Relaxed structures: R-3m CuAlO2(01-12) on F-43m AlAs(110)

4 cells of CuAlO2(01-12) on 3 of AlAs(110), with [2-1-10] along [001]; the film is strained by +2.2% and +0.0% in the plane and −0.7% along its normal. The learned potential PET-MAD placed the film on the substrate, for up to three pairs of terminations. DFT then relaxed up to 6 Å on each side of the interface, with the rest of the substrate held and the rest of the film rigid, and the same atoms of each slab alone.

The strained slab of R-3m CuAlO2(01-12) alone (32 Al, 32 Cu and 64 O atoms), relaxed in r2SCAN+rVV10:
128
Lattice="0 5.6672 0 -12.0219 0 0 0 0 30.24" pbc="T T F"
O -9.043 2.809 6.513
O -3.032 2.808 6.513
O -9.042 5.642 6.514
O -3.032 5.642 6.513
Al -10.045 1.392 7.039
Al -4.034 1.392 7.039
Cu -7.23 2.808 6.972
Cu -1.219 2.808 6.971
Al -10.045 4.225 7.039
Al -4.034 4.225 7.039
Cu -7.23 5.642 6.972
Cu -1.219 5.642 6.971
O -11.373 2.809 7.331
O -5.361 2.809 7.331
O -11.372 5.643 7.331
O -5.361 5.642 7.332
O -9.844 1.392 8.866
O -3.833 1.392 8.865
O -9.844 4.226 8.866
O -3.833 4.226 8.865
Cu -8.021 1.392 9.309
Cu -2.01 1.392 9.308
Al -11.043 2.809 9.268
Al -5.032 2.809 9.268
Cu -8.021 4.226 9.309
Cu -2.01 4.226 9.308
Al -11.043 5.643 9.268
Al -5.032 5.643 9.269
O -6.206 1.393 9.738
O -0.195 1.393 9.738
O -6.206 4.227 9.738
O -0.195 4.227 9.738
O -10.625 2.808 11.122
O -4.614 2.808 11.123
O -10.625 5.642 11.123
O -4.614 5.642 11.123
Al -11.805 1.393 11.607
Al -5.794 1.393 11.607
Cu -8.799 2.808 11.606
Cu -2.788 2.808 11.606
Al -11.805 4.227 11.607
Al -5.794 4.227 11.607
Cu -8.799 5.641 11.606
Cu -2.788 5.641 11.606
O -6.973 2.82 12.113
O -0.962 2.82 12.113
O -6.973 5.653 12.113
O -0.962 5.653 12.113
O -11.324 1.386 13.445
O -5.313 1.386 13.445
O -11.324 4.219 13.445
O -5.313 4.219 13.445
Cu -9.497 1.391 13.947
Cu -3.486 1.391 13.947
Al -6.493 2.81 13.948
Al -0.482 2.81 13.948
Cu -9.497 4.225 13.947
Cu -3.486 4.225 13.947
Al -6.493 5.644 13.948
Al -0.482 5.644 13.948
O -7.671 1.403 14.454
O -1.66 1.403 14.454
O -7.671 4.237 14.454
O -1.66 4.237 14.454
O -6.012 2.803 15.786
O -0.001 2.803 15.786
O -6.012 5.636 15.786
O -0.001 5.636 15.786
Al -7.191 1.393 16.29
Al -1.18 1.393 16.29
Cu -10.195 2.808 16.288
Cu -4.184 2.808 16.288
Al -7.191 4.227 16.29
Al -1.18 4.227 16.29
Cu -10.195 5.641 16.288
Cu -4.184 5.641 16.288
O -8.369 2.82 16.795
O -2.358 2.82 16.795
O -8.369 5.653 16.795
O -2.358 5.653 16.795
O -6.71 1.386 18.127
O -0.699 1.386 18.127
O -6.71 4.219 18.127
O -0.699 4.219 18.127
Cu -10.894 1.391 18.63
Cu -4.883 1.391 18.63
Al -7.889 2.81 18.631
Al -1.878 2.81 18.631
Cu -10.894 4.225 18.63
Cu -4.883 4.225 18.63
Al -7.889 5.644 18.631
Al -1.878 5.644 18.631
O -9.069 1.394 19.114
O -3.058 1.394 19.114
O -9.069 4.228 19.114
O -3.058 4.228 19.114
O -7.481 2.809 20.503
O -1.47 2.809 20.503
O -7.481 5.643 20.503
O -1.47 5.643 20.503
Cu -11.68 2.807 20.941
Cu -5.669 2.807 20.941
Cu -11.68 5.64 20.941
Cu -5.669 5.64 20.941
Al -8.658 1.393 20.971
Al -2.647 1.393 20.971
Al -8.658 4.227 20.971
Al -2.647 4.227 20.971
O -9.855 2.81 21.374
O -3.845 2.81 21.374
O -9.855 5.643 21.374
O -3.845 5.643 21.374
O -8.335 1.393 22.914
O -2.324 1.393 22.914
O -8.335 4.226 22.914
O -2.324 4.226 22.914
Al -9.656 2.811 23.211
Al -3.645 2.811 23.211
Al -9.656 5.645 23.211
Al -3.645 5.645 23.211
Cu -6.469 1.39 23.288
Cu -0.458 1.39 23.288
Cu -6.469 4.224 23.288
Cu -0.458 4.224 23.288
O -10.664 1.394 23.732
O -4.653 1.394 23.732
O -10.664 4.228 23.732
O -4.653 4.228 23.732
